Relaxed surfaces of RuAc5S4 (C2/m)

Miller indices refer to the conventional cell with roughly a = 14.7 Å, b = 4.3 Å, c = 10.8 Å, beta = 120.6°. A slab's termination, or an adsorbate's site, needn't be the most stable one. Unless it was free, the lattice is the bulk crystal's, which may come from another functional.

A (31-2) slab with N added as an adsorbate (15 Ac, 1 N, 3 Ru and 12 S atoms), relaxed in RPBE with the first 20 atoms held:
31
Lattice="9.7797 0 0 -0.0327 9.85 0 0 0 22.2056" pbc="T T F"
S 7.729 5.983 6.612
S 5.777 2.005 6.687
S 1.992 3.968 6.683
S 3.912 7.857 6.715
Ac 0.878 7.065 6.837
Ac 6.968 8.933 6.833
Ru -0.001 9.76 6.781
Ac 2.779 0.89 6.86
Ac 8.832 2.868 6.89
Ac 4.848 4.941 6.93
S 4.828 4.829 9.845
S 6.823 8.752 9.843
Ac 9.742 9.832 9.787
S 3.04 0.86 9.861
Ac 6.019 1.925 9.852
Ru 8.824 2.845 9.853
Ac 1.848 3.764 9.853
Ac 7.872 5.708 9.919
S 1.012 6.787 9.863
Ac 3.917 7.77 9.853
Ru 8.238 4.18 12.108
N 7.66 6.143 12.728
Ac 3.138 0.559 12.811
Ac 5.387 4.715 12.846
Ac 6.929 8.395 12.812
Ac 0.53 6.168 12.889
S 4.021 7.497 12.986
S 2.249 3.449 13.093
S 5.912 1.506 13.159
S 0.182 9.126 13.164
Ac 9.114 2.132 13.35

A (31-2) slab with N added as an adsorbate (15 Ac, 1 N, 3 Ru and 12 S atoms), relaxed in RPBE with the first 20 atoms held:
31
Lattice="9.7797 0 0 -0.0327 9.85 0 0 0 22.2056" pbc="T T F"
S 7.729 5.983 6.612
S 5.777 2.005 6.687
S 1.992 3.968 6.683
S 3.912 7.857 6.715
Ac 0.878 7.065 6.837
Ac 6.968 8.933 6.833
Ru -0.001 9.76 6.781
Ac 2.779 0.89 6.86
Ac 8.832 2.868 6.89
Ac 4.848 4.941 6.93
S 4.828 4.829 9.845
S 6.823 8.752 9.843
Ac 9.742 9.832 9.787
S 3.04 0.86 9.861
Ac 6.019 1.925 9.852
Ru 8.824 2.845 9.853
Ac 1.848 3.764 9.853
Ac 7.872 5.708 9.919
S 1.012 6.787 9.863
Ac 3.917 7.77 9.853
N 6.795 6.291 12.061
Ac 3.036 0.735 12.794
Ac 8.915 2.879 12.889
S 2.165 3.631 12.949
Ac 5.165 4.846 12.883
Ac 6.944 8.476 12.869
S 5.878 1.741 12.982
Ac 0.922 6.564 12.999
S 0.144 9.585 13.049
S 3.904 7.714 13.098
Ru 8.356 5.55 13.294

A (31-2) slab (15 Ac, 3 Ru and 12 S atoms), relaxed in RPBE with the first 20 atoms held:
30
Lattice="9.7797 0 0 -0.0327 9.85 0 0 0 22.2056" pbc="T T F"
S 7.729 5.983 6.612
S 5.777 2.005 6.687
S 1.992 3.968 6.683
S 3.912 7.857 6.715
Ac 0.878 7.065 6.837
Ac 6.968 8.933 6.833
Ru -0.001 9.76 6.781
Ac 2.779 0.89 6.86
Ac 8.832 2.868 6.89
Ac 4.848 4.941 6.93
S 4.828 4.829 9.845
S 6.823 8.752 9.843
Ac 9.742 9.832 9.787
S 3.04 0.86 9.861
Ac 6.019 1.925 9.852
Ru 8.824 2.845 9.853
Ac 1.848 3.764 9.853
Ac 7.872 5.708 9.919
S 1.012 6.787 9.863
Ac 3.917 7.77 9.853
Ac 3.021 0.748 12.775
Ac 8.819 2.824 12.817
Ac 5.102 4.806 12.848
Ru 7.823 5.769 12.933
Ac 0.874 6.611 12.867
Ac 6.956 8.479 12.868
S 5.878 1.721 13.02
S 2.093 3.683 13.014
S 3.93 7.688 12.989
S 0.106 9.56 13.088
